Relaxed point defects in Ba2Pd9Sb3 (C2/c)

Each is one defect in a periodic cell, named by the atoms that it adds and removes. Nearby atoms may have rearranged, and its site needn't be the most stable one. Unless it was free, the lattice is the bulk crystal's, which may come from another functional.

One interstitial Cl atom (Ba12ClPd54Sb18), relaxed in r2SCAN with the lattice free:
85
Lattice="4.9547 0.0217 -10.0612 9.2668 -0.0123 10.0005 12.0576 -12.1349 -10.0692" pbc="T T T"
Sb 15.713 -10.11 -15.145
Pd 13.305 -8.773 -14.935
Pd 18.031 -11.421 -14.565
Pd 20.317 -11.17 -12.655
Pd 13.89 -7.055 -12.693
Pd 14.742 -9.719 -12.631
Ba 17.946 -8.771 -12.614
Cl 11.039 -7.453 -12.279
Pd 13.316 -11.54 -10.722
Pd 22.795 -11.455 -10.682
Pd 8.545 -3.345 -10.671
Pd 15.741 -7.4 -10.626
Pd 13.308 -8.765 -10.319
Sb 20.362 -10.074 -10.188
Sb 15.64 -10.105 -10.116
Sb 8.515 -6.024 -10.054
Sb 13.327 -6.008 -10.085
Sb 6.168 -1.993 -10.087
Pd 17.981 -11.427 -10.046
Sb 10.893 -10.164 -9.985
Pd 10.912 -7.392 -9.735
Pd 10.892 -4.633 -9.486
Pd 17.997 -8.7 -9.412
Pd 19.371 -10.575 -7.66
Ba 13.254 -11.358 -7.6
Ba 22.593 -11.346 -7.6
Pd 16.484 -10.571 -7.621
Ba 15.473 -7.339 -7.571
Ba 8.433 -3.261 -7.561
Pd 10.794 -8.999 -7.507
Pd 12.277 -6.475 -7.528
Pd 9.424 -6.448 -7.543
Pd 17.844 -8.7 -5.869
Pd 3.676 -0.607 -5.775
Pd 13.148 -8.729 -5.656
Pd 6.069 -4.635 -5.733
Pd 10.777 -4.64 -5.735
Pd 17.883 -11.426 -5.294
Sb 17.826 -6.053 -5.164
Sb 15.473 -10.078 -5.101
Sb 20.231 -10.071 -5.141
Pd 10.755 -7.378 -5.097
Sb 8.374 -6.028 -5.077
Sb 6.032 -1.961 -5.094
Sb 10.775 -1.987 -5.111
Sb 13.131 -6.032 -5.043
Pd 8.39 -0.643 -4.955
Pd 20.14 -7.324 -4.85
Pd 15.49 -4.707 -4.917
Pd 22.646 -11.542 -4.455
Pd 13.093 -3.325 -4.544
Pd 15.47 -7.449 -4.402
Pd 8.406 -3.384 -4.394
Ba 17.8 -8.94 -2.683
Pd 21.215 -10.026 -2.588
Pd 16.889 -5.61 -2.579
Ba 10.827 -4.692 -2.557
Ba 5.861 -4.602 -2.614
Pd 15.481 -3.084 -2.578
Pd 6.925 -1.529 -2.568
Pd 9.785 -1.493 -2.589
Ba 3.669 -0.745 -2.573
Pd 14.029 -5.569 -2.547
Ba 13.04 -0.774 -2.538
Pd 15.431 -7.454 -0.825
Pd 8.333 -3.418 -0.729
Pd 15.426 -4.726 -0.173
Pd 8.318 -0.669 -0.205
Sb 10.66 -2 -0.064
Sb 13.062 -6.08 -0.036
Pd 13.031 -3.334 0.044
Sb 5.937 -2.021 -0.044
Pd 17.743 -8.756 0.418
Pd 10.667 -4.688 0.592
Pd 3.544 -0.67 0.564
Pd 13.035 -0.636 0.686
Ba 15.456 -7.357 2.312
Pd 12.996 -4.963 2.423
Ba 8.284 -3.285 2.436
Pd 11.539 -2.468 2.44
Pd 14.435 -2.482 2.413
Pd 5.88 -0.922 2.437
Pd 8.236 -0.639 4.387
Pd 12.927 -3.35 4.778
Sb 10.554 -2.013 4.967
